Relaxed structures: InP/AlSb on InAs0.375P0.625(001)

Each layer is strained to the substrate's lattice, and an alloy is one quasirandom cell.

A superlattice of the two layers (Al6In6P6Sb6), relaxed in r2SCAN:
24
Lattice="4.2144 0 0 0 4.2144 0 0 0 36.4817" pbc="T T T"
In 0 0 0.703
P 2.107 0 2.159
In 2.107 2.107 3.616
P 0 2.107 5.069
In 0 0 6.523
P 2.107 0 7.976
In 2.107 2.107 9.429
P 0 2.107 10.883
In 0 0 12.336
P 2.107 0 13.79
In 2.107 2.107 15.242
P 0 2.107 16.72
Al 0 0 17.944
Sb 2.107 0 19.528
Al 2.107 2.107 21.111
Sb 0 2.107 22.7
Al 0 0 24.288
Sb 2.107 0 25.877
Al 2.107 2.107 27.466
Sb 0 2.107 29.055
Al 0 0 30.644
Sb 2.107 0 32.233
Al 2.107 2.107 33.824
Sb 0 2.107 35.391
